Relaxed structures: ZnSe/Zn0.625Cd0.375Se on ZnSe(001)

Each layer is strained to the substrate's lattice, and an alloy is one quasirandom cell.

A superlattice of the two layers (Cd7Se48Zn41), relaxed in r2SCAN:
96
Lattice="7.9861 0 0 0 7.9861 0 0 0 35.0757" pbc="T T T"
Zn 4.008 0 0.597
Zn 7.983 0 0.628
Zn 4.007 3.993 0.586
Zn 7.982 3.993 0.599
Se 2.011 0 2.025
Se 5.988 0 2.042
Se 2.005 3.993 2.011
Se 5.991 3.993 2.028
Zn 2.009 2 3.444
Zn 2.009 5.986 3.444
Zn 5.995 2 3.454
Zn 5.995 5.986 3.454
Se 0.011 1.997 4.868
Se 3.999 1.997 4.873
Se 0.011 5.989 4.868
Se 3.999 5.989 4.873
Zn 0.01 0 6.294
Zn 4.001 0 6.294
Zn 0.009 3.993 6.292
Zn 4.001 3.993 6.292
Se 2.005 0 7.719
Se 5.997 0 7.718
Se 2.006 3.993 7.712
Se 5.996 3.993 7.712
Zn 2.008 2.001 9.138
Zn 5.991 2 9.139
Zn 2.008 5.985 9.138
Zn 5.991 5.986 9.139
Se 0.007 2.007 10.553
Se 3.997 2.002 10.571
Se 0.007 5.978 10.553
Se 3.997 5.984 10.571
Zn 0.009 0 11.952
Zn 3.992 0 11.99
Zn 0.008 3.993 11.997
Zn 3.993 3.993 12.009
Se 1.98 0 13.396
Se 6.012 0 13.38
Se 1.994 3.993 13.437
Se 5.998 3.993 13.423
Zn 1.972 1.978 14.845
Zn 6.012 1.977 14.822
Zn 1.972 6.008 14.845
Zn 6.012 6.009 14.822
Se 4 1.904 16.208
Se 4 6.082 16.208
Se 7.976 2 16.296
Se 7.976 5.986 16.296
Zn 4.003 0 17.736
Zn 7.973 0 17.725
Zn 7.972 3.993 17.736
Cd 4.007 3.993 17.777
Se 1.99 0 19.141
Se 5.993 0 19.184
Se 1.87 3.993 19.277
Se 6.114 3.993 19.323
Zn 1.958 1.956 20.622
Zn 1.958 6.03 20.622
Zn 6.027 1.957 20.679
Zn 6.027 6.029 20.679
Se 3.965 1.994 21.999
Se 3.965 5.992 21.999
Se 0.03 1.883 22.13
Se 0.03 6.103 22.13
Zn 0.048 0 23.694
Cd 3.894 0 23.709
Cd 0.062 3.993 23.695
Cd 3.894 3.993 23.703
Se 6.085 0 25.126
Se 5.974 3.993 25.27
Se 1.856 0 25.385
Se 1.976 3.993 25.525
Cd 6.04 1.946 26.876
Zn 1.946 1.957 26.896
Zn 1.946 6.029 26.896
Cd 6.04 6.04 26.876
Se 3.893 1.867 28.362
Se 3.893 6.119 28.362
Se 0.097 1.994 28.517
Se 0.097 5.992 28.517
Zn 0.031 0 29.945
Zn 3.952 0 29.929
Zn 0.04 3.993 29.942
Cd 3.967 3.993 29.876
Se 5.981 0 31.327
Se 1.998 0 31.409
Se 6.082 3.993 31.419
Se 1.915 3.993 31.495
Zn 6.007 1.972 32.801
Zn 6.007 6.014 32.802
Zn 1.982 1.974 32.859
Zn 1.982 6.012 32.859
Se 4.01 1.991 34.237
Se 4.01 5.995 34.237
Se 7.972 1.977 34.272
Se 7.972 6.009 34.272
